Cubic Mg3Ni3P4 from first principles

Mg3Ni3P4 was built from Mg3Cu3As4 (P-43m; itself a randomly generated crystal) by replacing As by P, then replacing Cu by Ni.

Structure relaxed by r2SCAN in the program VASP. Relaxed separately: the machine-learned potential MACE-MPA-0 and LDA (VASP).

Computing times, on virtual CPUs of a shared Intel Xeon server
Method | k-points | One run
r2SCAN (VASP) | 5×5×5 | 2 min on 1 CPU
LDA (VASP) | 5×5×5 | 25 s on 1 CPU
r2SCAN+rVV10 (VASP) | 5×5×5 | 4.2 min on 1 CPU
MACE-MPA-0 | n/a | under 1 s on 1 CPU
One run is the wall time to compute the 10-atom cell from scratch, at fixed geometry with those k-points, plus any analysis of its bands, orbitals and charges, which differs between methods.

The properties listed below are for a state with no moment on Ni. The formation energy's elemental references include orthorhombic P. The density of states is a broadened average over interpolated bands, and can be 20% or more from the value at the Fermi level itself.

data_Mg3Ni3P4
_symmetry_space_group_name_H-M 'P-43m'
_symmetry_Int_Tables_number 215
_cell_length_a 5.435
_cell_length_b 5.435
_cell_length_c 5.435
_cell_angle_alpha 90
_cell_angle_beta 90
_cell_angle_gamma 90
loop_
_atom_site_label
_atom_site_fract_x
_atom_site_fract_y
_atom_site_fract_z
Mg1 0 0 0.5
Ni1 0 0.5 0.5
P1 0.3042 0.3042 0.6958

At 0 K, MACE-MPA-0 finds no imaginary vibration in a supercell of 80 atoms.

Property | r2SCAN | MACE-MPA-0 | LDA
Formation energy (eV/atom) | −0.470 | −0.411 | −0.492
Volume per atom (Å³) | 16.06 | 16.58 | 15.54
Bulk modulus (GPa) | n/a | 93 | n/a
Density of states at E_F (states/eV per atom) | 0.42 | n/a | 0.38

It has no band gap in r2SCAN, and the states at the Fermi level are mainly Ni d and P p.